Relaxed structures from a DFT study of O on C's site next to interstitial H in SiC (P63mc); 4H polytype, on the quasi-cubic site of C

They can include metastable forms, forms that only their symmetry keeps from distorting, and reference structures, such as a clean host or a free molecule. Many lattices were held, and may come from another functional. Learned potentials proposed many of the starting structures, and made any amorphous part.

A supercell with the defect (79 C, 1 H, 1 O and 80 Si atoms, net moment 1 μB), relaxed in HSE06:
161
Lattice="-6.1558 10.6622 0 7.6948 -2.6655 -10.0772 -12.3116 -5.3311 0" pbc="T T T"
Si -6.157 -0.013 -10.063
Si -4.603 2.653 -10.06
Si 4.617 2.665 -10.076
Si -3.074 5.328 -10.075
O -2.556 -0.338 -8.626
C -6.145 -5.32 -8.188
C -3.081 -5.316 -8.189
C -7.701 -2.664 -8.184
C -1.5 -2.723 -8.201
C 1.554 -2.67 -8.187
C 4.622 -2.658 -8.188
C -4.603 -2.615 -8.181
C -9.274 0.004 -8.191
C -6.261 0.007 -8.185
C 0.073 0.001 -8.198
C 3.102 0.001 -8.189
C -10.776 2.675 -8.19
C -7.712 2.677 -8.188
C -4.665 2.712 -8.185
C -1.529 2.668 -8.188
C 1.535 2.667 -8.19
C -6.155 5.33 -8.19
C -3.077 5.331 -8.185
C -0.012 5.344 -8.191
Si -4.614 -6.212 -7.56
Si 0.023 -3.579 -7.56
Si -6.153 -3.543 -7.553
Si -3.072 -3.538 -7.556
Si -1.403 -0.966 -7.639
Si -7.756 -0.889 -7.557
Si 1.581 -0.894 -7.559
Si 4.631 -0.884 -7.556
Si -9.247 1.781 -7.561
Si -6.182 1.786 -7.554
Si 0.001 1.775 -7.558
Si 3.076 1.774 -7.559
Si -1.541 4.442 -7.557
Si 1.513 4.444 -7.563
Si -7.698 4.452 -7.56
Si -4.629 4.46 -7.551
Si -3.067 7.107 -7.557
Si -0.001 7.115 -7.562
H -3.953 0.414 -7.516
Si -3.124 1.943 -7.483
Si -4.805 -0.881 -7.443
C -7.697 -6.222 -5.659
C -9.241 -3.558 -5.663
C -6.163 -3.564 -5.656
C -3.089 -3.549 -5.664
C -10.785 -0.89 -5.667
C -7.715 -0.894 -5.662
C -1.57 -0.875 -5.742
C 1.535 -0.89 -5.665
C -12.314 1.778 -5.664
C -9.238 1.776 -5.665
C -6.157 1.771 -5.659
C -0.009 1.781 -5.665
C -10.775 4.443 -5.663
C -7.698 4.445 -5.665
C -1.546 4.444 -5.664
C -4.627 4.451 -5.657
C -6.159 7.113 -5.664
C -3.077 7.109 -5.658
C -4.669 -0.918 -5.584
C -3.082 1.807 -5.615
Si -1.55 -2.656 -5.062
Si -3.1 0.004 -5.056
Si -0.014 0.005 -5.064
Si -6.158 -5.34 -5.032
Si -7.701 -2.67 -5.039
Si -4.633 -2.686 -5.007
Si -9.244 -0.003 -5.046
Si -6.188 -0.002 -5.011
Si 3.075 -0.001 -5.038
Si -13.848 2.666 -5.034
Si -10.774 2.666 -5.043
Si -7.694 2.665 -5.048
Si -4.627 2.681 -5.022
Si -1.537 2.679 -5.021
Si 1.533 2.665 -5.043
Si -9.236 5.336 -5.047
Si -6.162 5.338 -5.037
Si -3.081 5.332 -5.037
Si -0.009 5.331 -5.047
Si -4.617 7.998 -5.039
C -10.774 -2.668 -3.153
C -12.319 -0.005 -3.163
C -9.228 -0.011 -3.162
C -3.078 -0.003 -3.159
C -0.008 -0.003 -3.168
C -10.763 2.659 -3.15
C -7.684 2.663 -3.162
C -9.231 5.339 -3.162
C -7.696 8.006 -3.166
C -9.234 -5.334 -3.149
C -7.691 -2.676 -3.15
C -4.617 -2.68 -3.129
C -6.165 0 -3.131
C -13.843 2.665 -3.137
C -4.619 2.669 -3.139
C -1.534 2.668 -3.137
C -12.308 5.317 -3.134
C -6.157 5.335 -3.149
C -3.078 5.332 -3.147
C -4.615 7.997 -3.15
Si -10.769 0.863 -2.554
Si -9.211 3.564 -2.553
Si -7.692 -4.451 -2.515
Si -10.776 -4.445 -2.528
Si -12.308 -1.775 -2.515
Si -9.229 -1.788 -2.527
Si -6.156 -1.783 -2.513
Si -3.078 -1.777 -2.521
Si -13.849 0.886 -2.518
Si -7.698 0.889 -2.518
Si -4.617 0.888 -2.52
Si -1.54 0.888 -2.524
Si -12.297 3.54 -2.499
Si -15.387 3.554 -2.516
Si -6.151 3.559 -2.52
Si -3.075 3.556 -2.516
Si -10.769 6.21 -2.507
Si -7.694 6.227 -2.526
Si -4.615 6.222 -2.519
Si -6.156 8.888 -2.528
C -10.757 0.84 -0.685
C -9.184 3.568 -0.677
C -10.773 -4.444 -0.629
C -12.304 -1.77 -0.616
C -9.221 -1.799 -0.634
C -6.152 -1.783 -0.62
C -13.847 0.886 -0.621
C -7.689 0.886 -0.622
C -4.61 0.887 -0.624
C -1.536 0.89 -0.626
C -12.262 3.517 -0.561
C -15.381 3.553 -0.622
C -6.136 3.558 -0.628
C -3.068 3.556 -0.622
C -13.839 6.202 -0.621
C -10.767 6.212 -0.613
C -7.692 6.225 -0.626
C -4.613 6.222 -0.623
C -9.232 8.886 -0.625
C -6.155 8.889 -0.631
Si -10.662 2.603 -0.125
Si -13.843 -2.663 -0.002
Si -10.769 -2.667 -0.003
Si -7.686 -2.68 -0.001
Si -12.303 0.012 -0.005
Si -9.219 -0.03 -0.017
Si -6.149 -0.006 0
Si -3.073 -0.001 -0.001
Si -0.001 0 -0.004
Si -7.664 2.667 -0.014
Si -4.604 2.665 -0.003
Si -15.389 5.33 -0.002
Si -9.229 5.324 -0.003
Si -6.154 5.334 -0.003
Si -7.695 8.001 -0.002
Si -4.62 7.998 -0.003
